Relaxed structures: P63/mmc Ti2AlC(0001) on Im-3m W(111)

7 cells of Ti2AlC(0001) on 3 of W(111), with [5-4-10] along [1-21]; the film is strained by −4.2% and −4.2% in the plane and +2.2% along its normal. The learned potential PET-MAD placed the film on the substrate, for up to three pairs of terminations. DFT then relaxed up to 6 Å on each side of the interface, with the rest of the substrate held and the rest of the film rigid, and the same atoms of each slab alone.

The interface (14 Al, 14 C, 28 Ti and 39 W atoms), relaxed in r2SCAN+rVV10:
95
Lattice="0 7.7376 0 -6.7009 -3.8688 0 0 0 38.4" pbc="T T F"
W -4.463 -0.004 7.089
W -6.696 3.865 7.089
W -2.229 3.865 7.089
W -6.694 1.286 7.819
W -2.227 1.286 7.819
W -4.461 5.154 7.819
W -6.697 -1.295 8.606
W -4.463 2.573 8.606
W -2.229 6.442 8.606
W -4.463 -0.002 9.576
W -6.697 3.867 9.576
W -2.23 3.867 9.576
W -6.698 1.288 10.492
W -2.231 1.288 10.492
W -4.464 5.157 10.492
W -6.699 -1.29 11.402
W -4.465 2.579 11.402
W -2.232 6.447 11.402
W -4.467 0 12.325
W 0 0 12.325
W -2.234 3.869 12.325
W -6.695 1.289 13.247
W -2.239 1.285 13.248
W -4.47 -2.573 13.25
W -4.464 2.583 14.151
W -0.007 2.583 14.153
W -2.236 6.443 14.15
W -4.466 -0.001 15.049
W -0.003 0.002 15.01
W -2.233 3.867 15.044
W -2.247 1.305 16.008
W -0.012 5.141 15.998
W -4.452 5.163 16.009
W -6.698 -1.298 16.941
W -4.493 2.591 16.921
W -2.218 6.446 16.933
W -4.459 0.012 17.526
W -0.019 -0.003 17.537
W -2.242 3.855 17.636
Ti -1.708 0.496 19.647
Ti -6.473 2.07 19.616
Ti -5.447 -2.841 19.666
Ti -3.607 2.649 19.735
Ti -2.635 5.472 19.746
Ti -0.68 3.207 19.752
Ti -4.544 -0.094 19.974
C -0.381 1.551 20.914
C -5.196 3.215 20.899
C -1.346 6.557 20.896
C -4.221 -1.78 21.004
C -6.167 0.482 20.993
C -3.239 1.03 20.998
C -2.308 3.778 20.976
Ti -1.968 2.122 22.122
Ti -3.913 4.305 22.123
Ti -1.047 4.904 22.119
Ti -0.073 7.641 22.086
Ti -5.835 -1.215 22.165
Ti -2.919 -0.646 22.163
Ti -4.872 1.59 22.157
Al -5.497 -2.857 24.446
Al -4.54 -0.093 24.446
Al -1.668 0.46 24.446
Al -6.455 2.118 24.446
Al -3.583 2.67 24.446
Al -0.711 3.223 24.446
Al -2.626 5.434 24.446
Ti -5.818 -1.2 26.73
Ti -2.946 -0.647 26.73
Ti -4.86 1.564 26.73
Ti -1.989 2.116 26.73
Ti -3.903 4.327 26.73
Ti -1.031 4.88 26.73
Ti -0.074 7.643 26.73
C -4.222 -1.753 27.914
C -6.137 0.458 27.914
C -3.265 1.01 27.914
C -0.393 1.563 27.914
C -5.179 3.221 27.914
C -2.308 3.774 27.914
C -1.35 6.537 27.914
Ti -5.499 -2.859 29.106
Ti -4.542 -0.095 29.106
Ti -1.67 0.457 29.106
Ti -6.456 2.115 29.106
Ti -3.584 2.668 29.106
Ti -0.713 3.221 29.106
Ti -2.627 5.432 29.106
Al -5.818 -1.204 31.375
Al -2.946 -0.651 31.375
Al -4.861 1.56 31.375
Al -1.989 2.112 31.375
Al -3.904 4.323 31.375
Al -1.032 4.876 31.375
Al -0.075 7.639 31.375

The strained slab of P63/mmc Ti2AlC(0001) alone (14 Al, 14 C and 28 Ti atoms), relaxed in r2SCAN+rVV10:
56
Lattice="0 7.7376 0 -6.7009 -3.8688 0 0 0 25.6" pbc="T T F"
Ti -5.508 -2.855 6.988
Ti -4.551 -0.091 6.988
Ti -1.679 0.461 6.988
Ti -6.466 2.119 6.988
Ti -3.594 2.672 6.988
Ti -0.722 3.225 6.988
Ti -2.637 5.435 6.988
C -4.232 -1.75 8.166
C -6.146 0.46 8.166
C -3.275 1.013 8.166
C -0.403 1.566 8.166
C -5.189 3.224 8.166
C -2.317 3.776 8.166
C -1.36 6.54 8.166
Ti -5.827 -1.198 9.361
Ti -2.955 -0.645 9.361
Ti -4.87 1.565 9.361
Ti -1.998 2.118 9.361
Ti -3.913 4.329 9.361
Ti -1.041 4.881 9.361
Ti -0.084 7.645 9.361
Al -5.508 -2.856 11.665
Al -4.55 -0.093 11.665
Al -1.679 0.46 11.665
Al -6.465 2.118 11.665
Al -3.593 2.67 11.665
Al -0.721 3.223 11.665
Al -2.636 5.434 11.665
Ti -5.828 -1.2 13.949
Ti -2.956 -0.647 13.949
Ti -4.871 1.564 13.949
Ti -1.999 2.116 13.949
Ti -3.914 4.327 13.949
Ti -1.042 4.88 13.949
Ti -0.085 7.643 13.949
C -4.232 -1.753 15.133
C -6.147 0.458 15.133
C -3.275 1.01 15.133
C -0.403 1.563 15.133
C -5.19 3.221 15.133
C -2.318 3.774 15.133
C -1.361 6.537 15.133
Ti -5.509 -2.859 16.325
Ti -4.552 -0.095 16.325
Ti -1.68 0.458 16.325
Ti -6.467 2.116 16.325
Ti -3.595 2.668 16.325
Ti -0.723 3.221 16.325
Ti -2.638 5.432 16.325
Al -5.829 -1.204 18.594
Al -2.957 -0.651 18.594
Al -4.872 1.56 18.594
Al -2 2.113 18.594
Al -3.914 4.323 18.594
Al -1.042 4.876 18.594
Al -0.085 7.639 18.594

The interface (14 Al, 14 C, 28 Ti and 39 W atoms), relaxed in r2SCAN+rVV10:
95
Lattice="0 7.7376 0 -6.7009 -3.8688 0 0 0 38.4" pbc="T T F"
W -4.463 -0.004 7.329
W -6.696 3.865 7.329
W -2.229 3.865 7.329
W -6.694 1.286 8.059
W -2.227 1.286 8.059
W -4.461 5.154 8.059
W -6.697 -1.295 8.847
W -4.463 2.573 8.847
W -2.229 6.442 8.847
W -4.463 -0.002 9.817
W -6.697 3.867 9.817
W -2.23 3.867 9.817
W -6.698 1.288 10.733
W -2.231 1.288 10.733
W -4.464 5.157 10.733
W -6.699 -1.29 11.643
W -4.465 2.579 11.643
W -2.232 6.447 11.643
W -4.467 0 12.566
W 0 0 12.566
W -2.234 3.869 12.566
W -4.467 -2.579 13.487
W -2.234 1.29 13.493
W 0 5.159 13.492
W -6.694 -1.292 14.382
W -2.24 -1.294 14.383
W -4.469 2.588 14.383
W -4.463 0.011 15.299
W -0.012 0 15.299
W -2.227 3.86 15.3
W -4.467 -2.578 16.216
W -2.234 1.29 16.205
W 0 5.16 16.201
W -6.665 -1.299 17.135
W -4.476 2.616 17.135
W -2.259 6.422 17.134
W -0.086 -0.044 17.917
W -4.466 0.098 17.916
W -2.151 3.818 17.918
Al -4.468 -2.577 19.079
Al -6.336 -0.092 19.624
Al -2.569 -0.149 19.572
Al -0.823 1.723 19.571
Al -5.688 2.297 19.624
Al -3.316 2.299 19.572
Al -1.381 5.535 19.625
Ti -5.748 -1.512 21.832
Ti -0.959 0.121 21.762
Ti -3.888 0.768 21.762
Ti -1.863 2.979 21.764
Ti -4.757 3.518 21.833
Ti -2.907 5.731 21.832
Ti -0.003 5.158 21.934
C -6.073 -3.146 22.996
C -4.16 -0.906 22.996
C -2.237 1.29 22.957
C -3.176 4.053 22.995
C -5.098 1.854 23.051
C -0.317 3.485 23.051
C -1.294 6.268 23.051
Ti -4.47 -2.579 24.201
Ti -2.568 -0.349 24.179
Ti -5.417 0.177 24.22
Ti -0.65 1.822 24.18
Ti -3.49 2.397 24.18
Ti -6.383 2.961 24.221
Ti -1.61 4.601 24.22
Al -5.746 -1.474 26.509
Al -0.96 0.184 26.509
Al -3.832 0.737 26.509
Al -1.917 2.948 26.509
Al -4.789 3.501 26.509
Al -0.003 5.159 26.509
Al -2.875 5.711 26.509
Ti -2.552 -0.372 28.793
Ti -5.424 0.18 28.793
Ti -0.637 1.838 28.793
Ti -3.509 2.391 28.793
Ti -6.381 2.944 28.793
Ti -1.595 4.602 28.793
Ti -4.466 5.154 28.793
C -6.063 -3.138 29.972
C -4.148 -0.927 29.972
C -2.233 1.284 29.972
C -5.105 1.837 29.972
C -0.319 3.494 29.972
C -3.191 4.047 29.972
C -1.276 6.258 29.972
Ti -5.745 -1.478 31.167
Ti -0.959 0.18 31.167
Ti -3.83 0.732 31.167
Ti -1.916 2.943 31.167
Ti -4.788 3.496 31.167
Ti -0.001 5.154 31.167
Ti -2.873 5.706 31.167

The strained slab of P63/mmc Ti2AlC(0001) alone (14 Al, 14 C and 28 Ti atoms), relaxed in r2SCAN+rVV10:
56
Lattice="0 7.7376 0 -6.7009 -3.8688 0 0 0 25.6" pbc="T T F"
Al -4.471 -2.575 6.986
Al -2.556 -0.365 6.986
Al -5.428 0.188 6.986
Al -0.641 1.846 6.986
Al -3.513 2.398 6.986
Al -6.385 2.951 6.986
Al -1.599 4.609 6.986
Ti -5.748 -1.469 9.262
Ti -0.961 0.189 9.262
Ti -3.833 0.742 9.262
Ti -1.919 2.953 9.262
Ti -4.79 3.505 9.262
Ti -0.004 5.163 9.262
Ti -2.876 5.716 9.262
C -6.067 -3.127 10.452
C -4.152 -0.916 10.452
C -2.238 1.295 10.452
C -5.11 1.847 10.452
C -0.323 3.505 10.452
C -3.195 4.058 10.452
C -1.28 6.269 10.452
Ti -4.471 -2.574 11.628
Ti -2.557 -0.363 11.628
Ti -5.429 0.189 11.628
Ti -0.642 1.847 11.628
Ti -3.514 2.4 11.628
Ti -6.386 2.953 11.628
Ti -1.599 4.611 11.628
Al -5.751 -1.467 13.936
Al -0.964 0.192 13.936
Al -3.836 0.744 13.936
Al -1.922 2.955 13.936
Al -4.793 3.508 13.936
Al -0.007 5.166 13.936
Al -2.879 5.718 13.936
Ti -4.471 -2.576 16.22
Ti -2.556 -0.365 16.22
Ti -5.428 0.187 16.22
Ti -0.642 1.846 16.22
Ti -3.513 2.398 16.22
Ti -6.385 2.951 16.22
Ti -1.599 4.609 16.22
C -6.067 -3.131 17.398
C -4.152 -0.92 17.398
C -2.238 1.291 17.398
C -5.11 1.844 17.398
C -0.323 3.502 17.398
C -3.195 4.054 17.398
C -1.28 6.265 17.398
Ti -5.749 -1.471 18.594
Ti -0.963 0.187 18.594
Ti -3.835 0.739 18.594
Ti -1.92 2.95 18.594
Ti -4.792 3.503 18.594
Ti -0.006 5.161 18.594
Ti -2.877 5.714 18.594
